Relaxed structures from a DFT study of Bi on Zn's site in ZnO (P63mc)

They can include metastable forms and reference structures, such as a clean host or a free molecule. Learned potentials proposed many of the starting structures, and made any amorphous part.

A periodic cell (BiO150Zn149, charge +3), relaxed in DD-r2SCAN (23.1% exact exchange):
300
Lattice="16.1289 0 0 -8.0644 13.968 0 0 0 15.5288" pbc="T T T"
Zn 1.612 4.689 0.004
Zn -1.586 10.227 0.004
Zn 4.809 10.227 0.004
Zn -0.132 1.992 0.081
Zn 3.355 1.992 0.081
Zn -4.793 10.065 0.081
Zn 8.017 10.065 0.081
Zn -3.05 13.086 0.081
Zn 6.273 13.086 0.081
O -6.453 13.037 1.812
O -0.007 1.857 2.007
O 3.23 1.857 2.007
O 6.445 1.859 1.96
O 9.676 1.862 1.954
O 12.907 1.859 1.96
O 1.612 4.648 1.969
O -1.614 4.652 1.961
O 4.837 4.652 1.961
O 8.063 4.656 1.954
O 11.289 4.656 1.954
O -0.004 7.448 1.959
O 3.227 7.448 1.959
O -3.23 7.452 1.961
O 6.453 7.452 1.961
O 9.676 7.456 1.96
O -4.847 10.242 2.007
O -1.622 10.248 1.969
O 1.612 10.246 1.959
O 4.845 10.248 1.969
O 8.07 10.242 2.007
O -3.229 13.044 2.007
O -0.005 13.038 1.961
O 3.228 13.038 1.961
O 6.452 13.044 2.007
Zn 4.865 0.947 2.643
Zn 8.07 0.935 2.586
Zn 11.282 0.935 2.586
Zn 14.487 0.947 2.643
Zn 6.457 3.729 2.586
Zn 9.676 3.725 2.578
Zn 12.895 3.729 2.586
Zn -0.007 3.759 2.618
Zn 3.23 3.759 2.618
Zn -1.613 6.519 2.586
Zn 1.612 6.526 2.583
Zn 4.836 6.519 2.586
Zn 8.063 6.51 2.586
Zn 11.289 6.51 2.586
Zn -3.2 9.29 2.618
Zn 0.005 9.308 2.583
Zn 3.218 9.308 2.583
Zn 6.423 9.29 2.618
Zn 9.676 9.28 2.643
Zn -1.582 12.093 2.618
Zn 1.612 12.104 2.586
Zn 4.805 12.093 2.618
Zn 1.612 1.01 2.653
Zn -4.772 12.066 2.653
Zn 7.995 12.066 2.653
O 8.061 0.931 4.55
O 11.291 0.931 4.55
O 6.449 3.723 4.55
O 9.676 3.725 4.544
O 12.903 3.723 4.55
O -1.615 6.518 4.55
O 1.612 6.517 4.548
O 4.838 6.518 4.55
O 8.063 6.521 4.55
O 11.288 6.521 4.55
O -0.003 9.313 4.548
O 3.226 9.313 4.548
O 1.612 12.107 4.55
O 1.612 0.905 4.586
O 4.836 0.931 4.592
O 14.516 0.931 4.592
O 0.002 3.721 4.573
O 3.221 3.721 4.573
O -3.229 9.317 4.573
O 6.452 9.317 4.573
O 9.676 9.314 4.592
O -4.863 12.119 4.586
O -1.62 12.105 4.573
O 4.843 12.105 4.573
O 8.086 12.119 4.586
Zn -0.011 1.873 5.202
Zn 3.234 1.873 5.202
Zn 6.466 1.872 5.186
Zn 9.676 1.866 5.167
Zn 12.886 1.872 5.186
Zn -1.622 4.661 5.178
Zn 1.612 4.669 5.188
Zn 4.845 4.661 5.178
Zn 8.066 4.655 5.167
Zn 11.286 4.655 5.167
Zn -3.227 7.441 5.178
Zn 6.45 7.441 5.178
Zn 9.676 7.431 5.186
Zn 0 7.45 5.168
Zn 3.223 7.45 5.168
Zn -4.835 10.23 5.202
Zn -1.603 10.237 5.188
Zn 1.612 10.242 5.168
Zn 4.826 10.237 5.188
Zn 8.059 10.23 5.202
Zn -3.213 13.04 5.202
Zn 0.007 13.041 5.178
Zn 3.216 13.041 5.178
Zn 6.436 13.04 5.202
Zn -6.453 13.037 5.281
O 9.676 1.864 7.135
O -1.619 4.656 7.144
O 4.842 4.656 7.144
O 8.065 4.655 7.135
O 11.287 4.655 7.135
O -3.229 7.445 7.144
O -0.002 7.45 7.135
O 3.225 7.45 7.135
O 6.452 7.445 7.144
O 1.612 10.244 7.135
O 0.001 13.041 7.144
O 3.222 13.041 7.144
O -0.006 1.867 7.17
O 3.229 1.867 7.17
O 6.455 1.865 7.151
O 12.897 1.865 7.151
O 1.612 4.656 7.153
O 9.676 7.444 7.151
O -4.838 10.237 7.17
O -1.614 10.243 7.153
O 4.837 10.243 7.153
O 8.061 10.237 7.17
O -3.221 13.038 7.17
O 6.444 13.038 7.17
O -6.453 13.037 7.277
Zn 4.856 0.942 7.767
Zn 8.072 0.935 7.759
Zn 11.28 0.935 7.759
Zn 14.497 0.942 7.767
Zn 1.612 0.993 7.769
Zn -0.008 3.748 7.765
Zn 3.232 3.748 7.765
Zn 6.458 3.731 7.759
Zn 9.676 3.725 7.752
Zn 12.894 3.731 7.759
Zn -1.611 6.521 7.753
Zn 1.612 6.527 7.755
Zn 4.834 6.52 7.753
Zn 8.062 6.509 7.759
Zn 11.29 6.509 7.759
Zn -3.211 9.294 7.765
Zn 0.006 9.308 7.755
Zn 3.217 9.308 7.755
Zn 6.434 9.294 7.765
Zn 9.676 9.291 7.767
Zn -4.786 12.075 7.769
Zn -1.591 12.1 7.765
Zn 1.612 12.102 7.753
Zn 4.814 12.1 7.765
Zn 8.01 12.075 7.769
O 4.842 0.934 9.743
O 8.064 0.931 9.73
O 11.288 0.931 9.73
O 14.51 0.934 9.743
O -0.002 3.733 9.738
O 3.225 3.733 9.738
O 6.451 3.726 9.73
O 9.676 3.725 9.723
O 12.901 3.726 9.73
O -1.61 6.521 9.724
O 1.612 6.521 9.725
O 4.834 6.521 9.724
O 8.062 6.517 9.73
O 11.29 6.517 9.73
O -3.22 9.308 9.738
O 0.001 9.311 9.725
O 3.222 9.311 9.725
O 6.443 9.308 9.738
O 9.676 9.307 9.743
O -1.607 12.102 9.738
O 1.612 12.101 9.724
O 4.83 12.102 9.738
O 1.612 0.951 9.795
O -4.823 12.096 9.795
O 8.046 12.096 9.795
Zn -6.453 13.037 9.943
Zn -0.04 1.894 10.344
Zn 3.263 1.894 10.344
Zn 6.469 1.873 10.345
Zn 9.676 1.868 10.339
Zn 12.883 1.873 10.345
Zn -1.624 4.667 10.337
Zn 1.612 4.672 10.341
Zn 4.848 4.667 10.337
Zn 8.068 4.654 10.339
Zn 11.284 4.654 10.339
Zn -3.223 7.435 10.337
Zn 6.446 7.435 10.337
Zn 9.676 7.428 10.345
Zn 0.001 7.451 10.337
Zn 3.222 7.451 10.337
Zn -4.832 10.194 10.344
Zn -1.601 10.236 10.341
Zn 1.612 10.241 10.337
Zn 4.824 10.236 10.341
Zn 8.055 10.194 10.344
Zn 0.013 13.04 10.337
Zn 3.21 13.04 10.337
Zn -3.18 13.054 10.344
Zn 6.403 13.054 10.344
O -0.021 1.868 12.334
O 3.244 1.868 12.334
O 6.455 1.865 12.323
O 9.676 1.866 12.312
O 12.897 1.865 12.323
O -1.623 4.658 12.311
O 1.612 4.652 12.317
O 4.846 4.658 12.311
O 8.066 4.654 12.312
O 11.286 4.654 12.312
O -3.23 7.441 12.311
O -0.002 7.45 12.309
O 3.225 7.45 12.309
O 6.453 7.441 12.311
O 9.676 7.445 12.323
O -4.845 10.224 12.334
O -1.618 10.245 12.317
O 1.612 10.244 12.309
O 4.841 10.245 12.317
O 8.068 10.224 12.334
O 0.005 13.044 12.311
O 3.218 13.044 12.311
O -3.213 13.051 12.334
O 6.436 13.051 12.334
Zn 4.869 0.95 12.946
Zn 8.075 0.935 12.926
Zn 11.277 0.935 12.926
Zn 14.483 0.949 12.946
Zn 1.612 1.067 12.854
Zn 6.459 3.733 12.926
Zn 9.676 3.725 12.927
Zn 12.893 3.733 12.926
Zn -0.014 3.766 12.926
Zn 3.237 3.766 12.926
Zn -1.61 6.521 12.92
Zn 1.612 6.528 12.923
Zn 4.833 6.521 12.92
Zn 8.06 6.507 12.926
Zn 11.292 6.507 12.926
Zn -3.198 9.28 12.926
Zn 0.007 9.308 12.923
Zn 3.216 9.308 12.923
Zn 6.421 9.28 12.926
Zn 9.676 9.276 12.946
Zn -4.722 12.038 12.854
Zn 7.945 12.038 12.854
Zn -1.572 12.096 12.926
Zn 1.612 12.1 12.92
Zn 4.795 12.096 12.926
O -6.453 13.037 13.089
O 4.818 0.92 14.927
O 8.06 0.925 14.901
O 11.292 0.925 14.901
O 14.534 0.92 14.927
O 6.444 3.725 14.901
O 9.676 3.725 14.899
O 12.908 3.725 14.901
O -0.002 3.755 14.9
O 3.225 3.755 14.9
O -1.605 6.524 14.891
O 1.612 6.525 14.895
O 4.828 6.524 14.891
O 8.059 6.524 14.901
O 11.293 6.524 14.901
O -3.201 9.296 14.9
O 0.004 9.309 14.895
O 3.219 9.309 14.895
O 6.424 9.296 14.9
O 9.676 9.334 14.927
O -1.588 12.091 14.9
O 1.612 12.095 14.891
O 4.811 12.091 14.9
O 1.612 1.059 14.991
O -4.73 12.042 14.991
O 7.953 12.042 14.991
Bi -6.453 13.037 15.276
Zn 6.482 1.881 15.526
Zn 9.676 1.866 15.516
Zn 12.87 1.881 15.526
Zn -1.632 4.686 15.525
Zn 4.855 4.686 15.525
Zn 8.067 4.654 15.516
Zn 11.285 4.654 15.516
Zn -3.21 7.42 15.525
Zn 6.433 7.42 15.525
Zn 9.676 7.413 15.526
Zn 0.005 7.453 15.519
Zn 3.218 7.453 15.519
Zn 1.612 10.236 15.519
Zn 0.033 13.037 15.525
Zn 3.19 13.037 15.525

A periodic cell (BiO150Zn149, charge +2, net moment 1 μB), relaxed in DD-r2SCAN (23.1% exact exchange):
300
Lattice="16.1289 0 0 -8.0644 13.968 0 0 0 15.5288" pbc="T T T"
Zn -0.096 1.971 0.028
Zn 3.32 1.971 0.028
Zn 1.612 4.686 0
Zn -4.793 10.107 0.028
Zn 8.017 10.107 0.028
Zn -1.588 10.228 0
Zn 4.812 10.228 0
Zn -3.085 13.065 0.028
Zn 6.309 13.065 0.028
O 0.005 1.852 1.973
O 3.219 1.852 1.973
O 6.441 1.857 1.962
O 9.677 1.862 1.958
O 12.913 1.857 1.962
O 1.612 4.647 1.968
O -1.614 4.652 1.963
O 4.838 4.652 1.963
O 8.064 4.656 1.958
O 11.29 4.656 1.958
O -0.003 7.448 1.961
O 3.227 7.448 1.961
O -3.23 7.452 1.963
O 6.454 7.452 1.963
O 9.677 7.461 1.962
O -1.622 10.248 1.968
O 1.612 10.245 1.961
O 4.846 10.248 1.968
O -4.846 10.254 1.973
O 8.07 10.254 1.973
O -3.239 13.037 1.973
O -0.004 13.039 1.963
O 3.228 13.039 1.963
O 6.463 13.037 1.973
O -6.452 13.037 2.053
Zn 4.849 0.937 2.62
Zn 8.067 0.935 2.584
Zn 11.286 0.935 2.584
Zn 14.505 0.937 2.62
Zn -0.007 3.744 2.604
Zn 3.231 3.744 2.604
Zn 6.456 3.726 2.584
Zn 9.677 3.725 2.58
Zn 12.897 3.726 2.584
Zn -1.613 6.519 2.585
Zn 1.612 6.522 2.581
Zn 4.837 6.519 2.585
Zn 8.066 6.513 2.584
Zn 11.288 6.513 2.584
Zn -3.213 9.297 2.604
Zn 0.002 9.31 2.581
Zn 3.222 9.31 2.581
Zn 6.437 9.297 2.604
Zn 9.677 9.3 2.62
Zn -1.594 12.101 2.604
Zn 1.612 12.105 2.585
Zn 4.819 12.101 2.604
Zn 1.612 1.028 2.692
Zn -4.755 12.057 2.692
Zn 7.98 12.057 2.692
O 8.061 0.931 4.549
O 11.292 0.931 4.549
O 6.449 3.723 4.549
O 9.677 3.725 4.547
O 12.904 3.723 4.549
O 1.612 6.515 4.548
O 8.065 6.521 4.549
O 11.289 6.521 4.549
O -0.004 9.314 4.548
O 3.228 9.314 4.548
O 1.612 0.927 4.613
O 4.83 0.927 4.577
O 14.523 0.927 4.577
O 0.001 3.714 4.564
O 3.224 3.714 4.564
O -1.615 6.518 4.55
O 4.839 6.518 4.55
O -3.235 9.318 4.564
O 6.459 9.318 4.564
O 9.677 9.321 4.577
O -4.843 12.108 4.613
O -1.623 12.11 4.564
O 1.612 12.107 4.55
O 4.848 12.11 4.564
O 8.068 12.108 4.613
Zn -0.012 1.871 5.225
Zn 3.236 1.871 5.225
Zn 6.458 1.867 5.178
Zn 9.677 1.864 5.168
Zn 12.895 1.867 5.178
Zn -1.618 4.658 5.174
Zn 1.612 4.661 5.178
Zn 4.842 4.658 5.174
Zn 8.065 4.655 5.168
Zn 11.288 4.655 5.168
Zn -3.227 7.445 5.174
Zn 6.451 7.445 5.174
Zn 9.677 7.441 5.178
Zn 0 7.45 5.167
Zn 3.224 7.45 5.167
Zn -4.838 10.229 5.225
Zn -1.61 10.241 5.178
Zn 1.612 10.242 5.167
Zn 4.834 10.241 5.178
Zn 8.062 10.229 5.225
Zn -3.213 13.042 5.225
Zn 0.003 13.039 5.174
Zn 3.221 13.039 5.174
Zn 6.438 13.042 5.225
Zn -6.452 13.037 5.252
O 6.452 1.863 7.144
O 9.677 1.863 7.136
O 12.902 1.863 7.144
O -1.615 4.655 7.14
O 1.612 4.657 7.144
O 4.839 4.655 7.14
O 8.064 4.656 7.136
O 11.289 4.656 7.136
O -3.228 7.449 7.14
O -0.001 7.449 7.134
O 3.226 7.449 7.134
O 6.453 7.449 7.14
O 9.677 7.449 7.144
O -1.613 10.243 7.144
O 1.612 10.244 7.134
O 4.837 10.243 7.144
O -0.001 13.039 7.14
O 3.226 13.039 7.14
O 0.004 1.86 7.186
O 3.22 1.86 7.186
O -4.839 10.249 7.186
O 8.064 10.249 7.186
O -6.452 13.037 7.214
O -3.231 13.034 7.186
O 6.456 13.034 7.186
Zn 1.612 0.937 7.817
Zn 4.851 0.939 7.775
Zn 8.068 0.933 7.757
Zn 11.285 0.933 7.757
Zn 14.502 0.939 7.775
Zn -0.002 3.74 7.765
Zn 3.227 3.74 7.765
Zn 6.455 3.728 7.757
Zn 9.677 3.725 7.753
Zn 12.899 3.728 7.757
Zn -1.612 6.519 7.752
Zn 1.612 6.524 7.753
Zn 4.836 6.519 7.752
Zn 8.063 6.514 7.757
Zn 11.29 6.514 7.757
Zn -3.214 9.303 7.765
Zn 0.004 9.309 7.753
Zn 3.22 9.309 7.753
Zn 6.439 9.303 7.765
Zn 9.677 9.297 7.775
Zn -4.834 12.103 7.817
Zn -1.6 12.099 7.765
Zn 1.612 12.104 7.752
Zn 4.824 12.099 7.765
Zn 8.059 12.103 7.817
O 4.849 0.937 9.745
O 8.066 0.932 9.727
O 11.287 0.932 9.727
O 14.505 0.937 9.745
O -0.001 3.736 9.735
O 3.226 3.736 9.735
O 6.453 3.726 9.727
O 9.677 3.725 9.724
O 12.901 3.726 9.727
O -1.611 6.52 9.722
O 1.612 6.522 9.722
O 4.835 6.52 9.722
O 8.063 6.516 9.727
O 11.29 6.516 9.727
O -3.217 9.306 9.735
O 0.003 9.31 9.722
O 3.222 9.31 9.722
O 6.442 9.306 9.735
O 9.677 9.3 9.745
O -1.604 12.101 9.735
O 1.612 12.103 9.722
O 4.828 12.101 9.735
O 1.612 0.929 9.807
O -4.841 12.107 9.807
O 8.066 12.107 9.807
Zn -0.027 1.886 10.335
Zn 3.251 1.886 10.335
Zn 6.468 1.872 10.349
Zn 9.677 1.866 10.341
Zn 12.885 1.872 10.349
Zn -1.622 4.664 10.338
Zn 1.612 4.67 10.341
Zn 4.847 4.664 10.338
Zn 8.067 4.654 10.341
Zn 11.286 4.654 10.341
Zn -3.224 7.438 10.338
Zn 6.448 7.438 10.338
Zn 9.677 7.43 10.349
Zn 0.001 7.45 10.336
Zn 3.224 7.45 10.336
Zn -4.832 10.209 10.335
Zn -1.602 10.236 10.341
Zn 1.612 10.242 10.336
Zn 4.826 10.236 10.341
Zn 8.056 10.209 10.335
Zn -3.193 13.048 10.335
Zn 0.011 13.04 10.338
Zn 3.214 13.04 10.338
Zn 6.418 13.047 10.335
Zn -6.452 13.037 10.387
O -0.027 1.882 12.322
O 3.251 1.882 12.322
O 6.46 1.868 12.324
O 9.677 1.866 12.314
O 12.893 1.868 12.324
O -1.624 4.661 12.311
O 1.612 4.66 12.315
O 4.848 4.661 12.311
O 8.067 4.654 12.314
O 11.287 4.654 12.314
O -3.227 7.439 12.311
O -0.001 7.45 12.309
O 3.225 7.45 12.309
O 6.452 7.439 12.311
O 9.677 7.439 12.324
O -4.836 10.211 12.322
O -1.61 10.241 12.315
O 1.612 10.243 12.309
O 4.835 10.241 12.315
O 8.06 10.211 12.322
O -3.197 13.05 12.322
O 0.008 13.043 12.311
O 3.216 13.043 12.311
O 6.421 13.05 12.322
O -6.452 13.037 12.461
Zn 1.612 1.012 12.797
Zn -4.77 12.065 12.797
Zn 7.994 12.065 12.797
Zn 4.861 0.944 12.929
Zn 8.074 0.933 12.929
Zn 11.28 0.933 12.929
Zn 14.493 0.944 12.929
Zn 6.457 3.732 12.929
Zn 9.677 3.725 12.927
Zn 12.896 3.732 12.929
Zn -0.01 3.759 12.921
Zn 3.234 3.759 12.921
Zn -1.609 6.521 12.923
Zn 1.612 6.528 12.926
Zn 4.833 6.521 12.923
Zn 8.06 6.509 12.929
Zn 11.293 6.509 12.929
Zn -3.201 9.287 12.921
Zn 0.008 9.307 12.926
Zn 3.217 9.307 12.926
Zn 6.426 9.287 12.921
Zn 9.677 9.286 12.929
Zn -1.579 12.096 12.921
Zn 1.612 12.1 12.923
Zn 4.804 12.096 12.921
O 4.826 0.924 14.915
O 8.062 0.928 14.904
O 11.291 0.928 14.904
O 14.528 0.924 14.915
O 1.612 1.075 14.87
O 6.447 3.725 14.904
O 9.677 3.725 14.9
O 12.906 3.725 14.904
O -0.004 3.764 14.897
O 3.229 3.764 14.897
O -1.605 6.523 14.895
O 1.612 6.527 14.897
O 4.83 6.523 14.895
O 8.062 6.521 14.904
O 11.292 6.521 14.904
O -3.194 9.289 14.897
O 0.007 9.308 14.897
O 3.217 9.308 14.897
O 6.419 9.289 14.897
O 9.677 9.326 14.915
O -4.715 12.034 14.87
O 7.939 12.034 14.87
O -1.578 12.089 14.897
O 1.612 12.096 14.895
O 4.802 12.089 14.897
Zn 6.472 1.875 15.523
Zn 9.677 1.867 15.518
Zn 12.881 1.875 15.523
Zn -1.631 4.681 15.524
Zn 4.855 4.681 15.524
Zn 8.067 4.654 15.518
Zn 11.286 4.654 15.518
Zn -3.213 7.423 15.524
Zn 6.438 7.423 15.524
Zn 9.677 7.425 15.523
Zn 0.004 7.452 15.52
Zn 3.221 7.452 15.52
Zn 1.612 10.238 15.52
Bi -6.452 13.037 15.473
Zn 0.029 13.039 15.524
Zn 3.195 13.039 15.524

A periodic cell (BiO150Zn149, charge +1), relaxed in DD-r2SCAN (23.1% exact exchange):
300
Lattice="16.1289 0 0 -8.0644 13.968 0 0 0 15.5288" pbc="T T T"
Zn -0.005 1.851 0.006
Zn 3.229 1.851 0.006
Zn -1.615 4.655 0.014
Zn 4.839 4.655 0.014
Zn -3.238 7.452 0.006
Zn 6.463 7.452 0.006
Zn 1.612 10.244 0.014
Zn -1.621 10.252 0.006
Zn 4.846 10.252 0.006
Zn 1.612 4.584 0.107
Zn -0.063 7.486 0.107
Zn 3.288 7.486 0.107
O -0.002 1.866 1.971
O 3.226 1.866 1.971
O 6.451 1.863 1.963
O 9.677 1.862 1.963
O 12.902 1.863 1.963
O 1.612 4.642 2.044
O -1.609 4.658 1.98
O 4.834 4.658 1.98
O 8.063 4.655 1.963
O 11.29 4.655 1.963
O -3.223 7.446 1.971
O 6.448 7.446 1.971
O 9.677 7.45 1.965
O -0.012 7.456 2.044
O 3.237 7.456 2.044
O -4.838 10.242 1.96
O -1.609 10.242 1.971
O 1.612 10.238 1.98
O 4.834 10.242 1.971
O 8.062 10.242 1.96
O -6.452 13.038 1.96
O -3.227 13.036 1.965
O 0 13.037 1.963
O 3.224 13.037 1.963
O 6.451 13.036 1.965
Zn 1.612 0.928 2.584
Zn 4.842 0.929 2.583
Zn 8.065 0.932 2.582
Zn 11.288 0.932 2.582
Zn 14.511 0.929 2.583
Zn -0.016 3.713 2.629
Zn 3.241 3.713 2.629
Zn 6.456 3.721 2.584
Zn 9.677 3.723 2.582
Zn 12.897 3.721 2.585
Zn -1.631 6.511 2.629
Zn 1.612 6.518 2.629
Zn 4.856 6.511 2.629
Zn 8.068 6.516 2.583
Zn 11.286 6.516 2.583
Zn -3.229 9.313 2.584
Zn -0.003 9.331 2.629
Zn 3.228 9.331 2.629
Zn 6.453 9.313 2.584
Zn 9.677 9.314 2.579
Zn -4.841 12.105 2.579
Zn -1.614 12.11 2.583
Zn 1.612 12.112 2.585
Zn 4.838 12.11 2.584
Zn 8.065 12.105 2.579
O 9.677 9.312 4.548
O -4.839 12.106 4.548
O 8.064 12.106 4.548
O 1.612 0.928 4.552
O 4.84 0.931 4.551
O 8.065 0.932 4.551
O 11.289 0.932 4.551
O 14.513 0.931 4.551
O -0.002 3.723 4.592
O 3.226 3.723 4.592
O 6.454 3.723 4.552
O 9.677 3.724 4.551
O 12.899 3.723 4.552
O -1.616 6.518 4.592
O 1.612 6.518 4.6
O 4.84 6.518 4.592
O 8.065 6.516 4.551
O 11.288 6.516 4.551
O -3.229 9.313 4.552
O -0.002 9.314 4.592
O 3.226 9.314 4.592
O 6.453 9.313 4.552
O -1.612 12.108 4.551
O 1.612 12.11 4.552
O 4.837 12.108 4.551
Zn -0.002 1.848 5.175
Zn 3.226 1.848 5.175
Zn 6.454 1.86 5.17
Zn 9.677 1.862 5.169
Zn 12.9 1.86 5.17
Zn -1.626 4.648 5.182
Zn 4.851 4.648 5.182
Zn 1.612 4.654 5.204
Zn 8.067 4.654 5.17
Zn 11.286 4.654 5.17
Zn -3.239 7.456 5.175
Zn -0.002 7.451 5.204
Zn 3.227 7.451 5.204
Zn 6.464 7.456 5.175
Zn 9.677 7.451 5.166
Zn -4.843 10.245 5.167
Zn 8.068 10.245 5.167
Zn -1.626 10.251 5.175
Zn 1.612 10.258 5.182
Zn 4.85 10.251 5.175
Zn -6.452 13.032 5.167
Zn -3.228 13.036 5.166
Zn -0.001 13.04 5.17
Zn 3.225 13.04 5.17
Zn 6.452 13.036 5.166
O -0.001 1.85 7.143
O 3.226 1.85 7.143
O 6.453 1.861 7.14
O 9.677 1.862 7.139
O 12.9 1.861 7.14
O -1.626 4.649 7.149
O 4.85 4.649 7.149
O 8.066 4.655 7.14
O 11.288 4.655 7.14
O -3.237 7.455 7.143
O 6.462 7.455 7.143
O 9.677 7.452 7.135
O -4.842 10.245 7.136
O -1.624 10.25 7.143
O 4.849 10.25 7.143
O 8.067 10.245 7.136
O 1.612 10.257 7.149
O -6.452 13.033 7.136
O -3.228 13.036 7.135
O 0 13.039 7.14
O 3.225 13.039 7.14
O 6.453 13.036 7.135
O 1.612 4.658 7.188
O 0.001 7.449 7.188
O 3.224 7.449 7.188
Zn -0.019 3.708 7.74
Zn 3.244 3.708 7.74
Zn -1.637 6.511 7.74
Zn 4.862 6.511 7.74
Zn -0.006 9.336 7.74
Zn 3.231 9.337 7.74
Zn 1.612 0.921 7.756
Zn 4.845 0.925 7.754
Zn 8.066 0.932 7.756
Zn 11.288 0.932 7.756
Zn 14.509 0.925 7.754
Zn 6.463 3.718 7.764
Zn 9.677 3.722 7.756
Zn 12.89 3.718 7.764
Zn 1.612 6.518 7.792
Zn 8.072 6.516 7.754
Zn 11.281 6.516 7.754
Zn -3.235 9.317 7.756
Zn 6.46 9.317 7.756
Zn 9.677 9.312 7.752
Zn -4.84 12.105 7.752
Zn -1.615 12.114 7.754
Zn 1.612 12.12 7.764
Zn 4.84 12.114 7.754
Zn 8.064 12.105 7.752
O 1.612 0.928 9.728
O 4.847 0.926 9.724
O 8.066 0.932 9.728
O 11.288 0.932 9.728
O 14.506 0.926 9.724
O -0.028 3.705 9.716
O 3.253 3.705 9.716
O 6.459 3.72 9.737
O 9.677 3.722 9.728
O 12.894 3.72 9.737
O -1.645 6.504 9.716
O 4.869 6.504 9.716
O 8.073 6.513 9.724
O 11.281 6.513 9.724
O -3.229 9.314 9.728
O -0.004 9.346 9.716
O 3.229 9.346 9.716
O 6.454 9.314 9.728
O 9.677 9.312 9.723
O -4.839 12.105 9.723
O -1.613 12.116 9.724
O 1.612 12.115 9.737
O 4.838 12.116 9.724
O 8.064 12.105 9.723
O 1.612 6.518 9.82
Zn 1.612 4.583 10.242
Zn -0.064 7.486 10.242
Zn 3.289 7.486 10.242
Zn -0.008 1.839 10.337
Zn 3.233 1.839 10.337
Zn 6.455 1.857 10.345
Zn 9.677 1.862 10.342
Zn 12.899 1.857 10.345
Zn -1.627 4.648 10.342
Zn 4.851 4.648 10.342
Zn 8.071 4.655 10.345
Zn 11.283 4.655 10.345
Zn -3.25 7.454 10.337
Zn 6.475 7.454 10.337
Zn 9.677 7.453 10.34
Zn -4.845 10.246 10.342
Zn 8.069 10.246 10.342
Zn -1.63 10.261 10.337
Zn 1.612 10.258 10.342
Zn 4.854 10.261 10.337
Zn -6.452 13.03 10.342
Zn -3.23 13.035 10.34
Zn -0.004 13.043 10.345
Zn 3.228 13.043 10.345
Zn 6.454 13.035 10.34
O 1.612 4.445 12.242
O -0.183 7.555 12.242
O 3.408 7.555 12.242
O -0.014 1.811 12.309
O 3.239 1.811 12.309
O 6.452 1.863 12.319
O 9.677 1.862 12.314
O 12.901 1.863 12.319
O -1.603 4.662 12.326
O 4.828 4.662 12.326
O 8.064 4.655 12.319
O 11.289 4.655 12.319
O -3.278 7.463 12.31
O 6.502 7.463 12.309
O 9.677 7.457 12.311
O -4.848 10.248 12.312
O 1.612 10.231 12.326
O 8.073 10.248 12.312
O -1.651 10.281 12.31
O 4.876 10.281 12.31
O -6.452 13.027 12.312
O -3.232 13.033 12.311
O 0 13.037 12.319
O 3.224 13.037 12.319
O 6.457 13.033 12.311
Zn 1.612 0.909 12.934
Zn 4.857 0.909 12.94
Zn 8.068 0.934 12.934
Zn 11.285 0.934 12.934
Zn 14.496 0.909 12.94
Zn -0.06 3.63 12.948
Zn 3.284 3.63 12.948
Zn 6.46 3.719 12.935
Zn 9.677 3.719 12.933
Zn 12.893 3.719 12.935
Zn -1.725 6.514 12.948
Bi 1.612 6.518 12.928
Zn 4.949 6.514 12.948
Zn 8.092 6.512 12.94
Zn 11.261 6.512 12.94
Zn -3.245 9.323 12.934
Zn 6.47 9.323 12.934
Zn 9.677 9.315 12.933
Zn -0.053 9.41 12.948
Zn 3.278 9.41 12.948
Zn -4.842 12.104 12.933
Zn -1.623 12.133 12.94
Zn 1.612 12.117 12.935
Zn 4.847 12.133 12.94
Zn 8.066 12.104 12.933
O 1.612 0.937 14.906
O 4.84 0.933 14.909
O 8.064 0.931 14.903
O 11.289 0.931 14.903
O 14.513 0.933 14.909
O 0.008 3.731 14.91
O 3.216 3.731 14.91
O 6.442 3.73 14.906
O 9.677 3.724 14.903
O 12.911 3.73 14.906
O -1.603 6.523 14.91
O 4.828 6.523 14.91
O 8.063 6.516 14.909
O 11.29 6.516 14.909
O -3.221 9.309 14.906
O 0 9.301 14.91
O 3.224 9.301 14.91
O 6.446 9.309 14.906
O 9.677 9.31 14.904
O -4.838 12.106 14.904
O -1.611 12.106 14.909
O 1.612 12.095 14.906
O 4.835 12.106 14.909
O 8.062 12.106 14.904
O 1.612 6.518 15.137
Zn 6.455 1.863 15.524
Zn 9.677 1.862 15.524
Zn 12.898 1.863 15.524
Zn 8.065 4.652 15.524
Zn 11.288 4.652 15.524
Zn 9.677 7.451 15.527
Zn -4.841 10.244 15.52
Zn 8.065 10.244 15.52
Zn -6.452 13.035 15.52
Zn -3.228 13.036 15.527
Zn 0.002 13.04 15.525
Zn 3.222 13.04 15.525
Zn 6.452 13.036 15.527
